Relaxed structures from a DFT study of these cases:
- bulk wurtzite AlN; stress-free
- bulk cubic perovskite SrVO3; stress-free
- a shorted capacitor of wurtzite AlN (0001) between VO2-ended SrVO3(001) electrodes; 8 cation planes thick, cubic perovskite SrVO3 strained to fit the film, abrupt single-domain model

They can include metastable forms, forms that only their symmetry keeps from distorting, and reference structures, such as a clean host or a free molecule. Many lattices were held, and may come from another functional. Learned potentials proposed many of the starting structures, and made any amorphous part.

An electrode's bulk crystal (SrVO3), relaxed in r2SCAN+rVV10 with the lattice free:
{"group": "Pm-3m", "cell": {"a": 3.82}, "sites": [["O", "3c", 0, 0.5, 0.5], ["Sr", "1a", 0, 0, 0], ["V", "1b", 0.5, 0.5, 0.5]]}

A periodic stack of film and electrode (72 Al, 72 N, 55 O, 15 Sr and 20 V atoms), relaxed in r2SCAN+rVV10 with its third lattice vector free:
234
Lattice="0 5.3705 0 -13.953 2.6853 0 4.1576 1.253 34.2179" pbc="T T T"
Al -7.685 2.6 0.011
Al -12.404 5.286 0.015
Al -9.369 5.442 0.048
Al -10.718 2.758 0.052
Al -6.277 5.307 0.065
Al -13.812 7.995 0.072
N -3.069 5.365 1.73
N -4.598 2.672 1.774
N -1.54 2.672 1.778
N -10.773 2.678 1.949
N -7.718 2.665 1.931
N -12.371 5.35 1.935
N -9.315 5.362 1.947
N -6.155 5.366 1.935
N 0.018 5.369 1.94
Al -1.541 0.899 2.401
Al -6.149 3.551 2.415
Al -3.07 3.577 2.365
Al 0.012 3.552 2.415
Al -4.598 6.27 2.398
Al -12.353 3.565 2.461
Al -9.246 3.576 2.503
Al -7.736 6.25 2.457
Al -10.842 6.261 2.503
N -1.539 0.892 4.314
N -6.15 3.56 4.335
N -3.07 3.583 4.288
N 0.013 3.56 4.335
N -4.6 6.263 4.312
N -12.371 3.563 4.372
N -9.259 3.572 4.401
N -7.719 6.249 4.369
N -10.83 6.257 4.401
Al -10.82 2.679 4.94
Al -7.702 2.671 4.92
Al -4.605 2.676 4.895
Al -1.533 2.677 4.894
Al -12.388 5.357 4.919
Al -9.269 5.364 4.939
Al -6.156 5.357 4.885
Al -3.07 5.36 4.898
Al 0.018 5.357 4.885
N -10.822 2.677 6.844
N -7.708 2.674 6.831
N -4.609 2.671 6.808
N -1.528 2.672 6.807
N -12.381 5.359 6.832
N -9.267 5.363 6.843
N -6.158 5.358 6.806
N -3.069 5.354 6.807
N 0.021 5.358 6.806
Al -1.522 0.883 7.376
Al -12.38 3.566 7.383
Al -9.264 3.569 7.388
Al -6.159 3.571 7.38
Al -3.068 3.568 7.384
Al 0.022 3.57 7.379
Al -10.824 6.254 7.388
Al -7.71 6.252 7.383
Al -4.616 6.252 7.378
N -1.52 0.882 9.286
N -12.375 3.564 9.296
N -9.266 3.567 9.297
N -6.163 3.57 9.293
N -3.068 3.569 9.293
N 0.025 3.568 9.293
N -10.82 6.252 9.297
N -7.713 6.25 9.296
N -4.616 6.253 9.291
Al -12.371 5.358 9.847
Al -7.717 2.672 9.851
Al -4.617 2.673 9.855
Al -1.52 2.669 9.856
Al -9.268 5.357 9.856
Al -6.167 5.358 9.861
Al -3.066 5.36 9.856
Al 0.028 5.358 9.857
Al -10.818 8.042 9.854
N -7.717 2.67 11.76
N -4.616 2.673 11.765
N -1.522 2.664 11.767
N -12.367 5.358 11.755
N -9.269 5.355 11.77
N -6.169 5.359 11.778
N -3.064 5.36 11.768
N 0.03 5.358 11.771
N -10.812 8.041 11.769
Al -12.362 3.57 12.319
Al -9.26 3.566 12.336
Al -6.172 3.561 12.324
Al -3.067 3.57 12.325
Al 0.035 3.56 12.313
Al -10.82 6.25 12.332
Al -1.517 6.249 12.347
Al -7.727 6.257 12.335
Al -4.615 6.254 12.331
N 1.601 0.886 14.223
N -6.173 3.554 14.23
N -3.068 3.578 14.232
N 0.032 3.551 14.21
N -10.825 6.249 14.247
N -4.619 6.256 14.242
N -9.247 3.564 14.254
N -1.514 6.244 14.282
N -7.74 6.258 14.251
Al -7.706 2.667 14.843
Al -4.614 2.684 14.794
Al -1.52 2.69 14.799
Al 1.572 2.67 14.807
Al -9.284 5.349 14.823
Al -6.183 5.349 14.765
Al 0.073 5.33 14.778
Al -3.085 5.354 14.825
Al -10.806 8.046 14.797
N -6.2 5.346 16.639
N -4.602 2.709 16.689
N -1.537 2.687 16.708
N 1.556 2.678 16.719
N 0.114 5.302 16.663
N -10.79 8.054 16.694
N -7.68 2.653 16.805
N -9.307 5.337 16.753
N -3.097 5.379 16.776
Al -1.452 6.227 17.111
Al -4.706 6.309 17.229
Al 1.637 0.904 17.272
Al -9.266 3.538 17.317
Al 0.014 3.54 17.34
Al -6.109 3.612 17.294
Al -3.072 3.57 17.319
Al -7.724 6.19 17.269
Al -10.873 6.287 17.272
O -0.94 6.304 18.798
O -5.136 6.309 18.957
O 1.714 0.963 19.074
O -8.974 3.563 19.139
O -6.059 3.683 19.109
O -7.982 6.166 19.072
O -10.832 6.453 19.054
O -3.071 3.582 19.156
O -0.227 3.629 19.157
V -9.656 5.29 19.622
V -7.399 7.902 19.557
V 0.417 5.332 19.686
V -1.73 2.245 19.841
V -4.177 5.047 19.763
O -2.948 6.277 20.172
O -10.192 4.971 21.301
O 0.954 5.001 21.4
O -7.198 7.743 21.355
O -4.659 4.844 21.463
O -1.581 2.604 21.58
Sr -10.229 7.782 21.586
Sr -4.523 2.305 21.704
Sr 1.079 2.434 21.667
Sr -7.239 5.056 21.692
Sr -1.704 5.075 21.957
O -8.737 6.392 23.241
O -8.738 3.717 23.268
O 2.44 1.045 23.38
O 2.467 3.727 23.375
O -5.927 6.359 23.389
O -3.131 6.414 23.397
V -7.34 7.734 23.433
O -5.941 3.679 23.487
O -3.145 3.709 23.482
V -4.543 5.016 23.538
V -10.108 5.056 23.466
O -0.313 6.431 23.511
V -1.704 2.391 23.59
O -0.304 3.735 23.608
V 1.064 5.074 23.567
O -7.465 7.712 25.227
O -10.074 5.058 25.259
O -4.469 5.1 25.332
O -1.776 2.336 25.417
Sr -7.342 5.066 25.427
O 1.134 5.097 25.412
Sr 1.093 2.366 25.472
Sr -10.08 7.742 25.455
Sr -4.474 7.743 25.456
Sr -1.729 5.064 25.553
O -5.935 3.705 27.04
O -5.951 6.439 27.088
O -8.731 3.72 27.183
O -0.311 3.684 27.245
O 2.484 3.663 27.246
O -8.717 6.406 27.241
O -3.135 3.755 27.301
V 1.102 5.033 27.322
V -4.523 5.082 27.35
O -3.142 6.396 27.338
V -7.21 7.776 27.314
V -1.727 2.383 27.41
V -10.018 5.076 27.401
O -0.321 6.379 27.366
O 2.488 6.375 27.358
O -4.794 5.039 29.014
O -7.218 7.819 28.998
O -1.738 2.452 29.141
O -10.012 5.109 29.117
Sr 1.094 2.304 29.187
O 1.094 4.895 29.249
Sr -1.799 5.08 29.426
Sr -9.95 7.772 29.398
Sr -4.519 7.947 29.726
Sr -7.267 5.271 29.754
O -0.327 3.58 31.133
O 2.518 3.575 31.12
O -0.168 6.252 31.106
O 2.354 6.25 31.104
O -3.482 4.256 31.228
V 1.09 4.852 31.167
O -6.483 3.542 31.307
O -9.064 4.119 31.285
O -5.296 6.244 31.311
O -2.714 6.797 31.277
O -8.308 6.934 31.267
V -1.141 2.14 31.744
V 3.318 2.138 31.751
V -3.99 5.6 32.098
V -7.787 8.285 32.112
N 1.09 4.83 33.371
N -0.564 2.131 33.519
N 2.742 2.132 33.523
N -2.081 4.846 33.674
N -4.989 4.91 33.681
N -9.695 7.534 33.688
N -6.785 7.596 33.688
N -8.14 4.755 33.763
N -3.633 7.441 33.759
Al -0.497 4.015 34.044
Al 2.675 4.017 34.05
Al 1.088 6.597 34.021
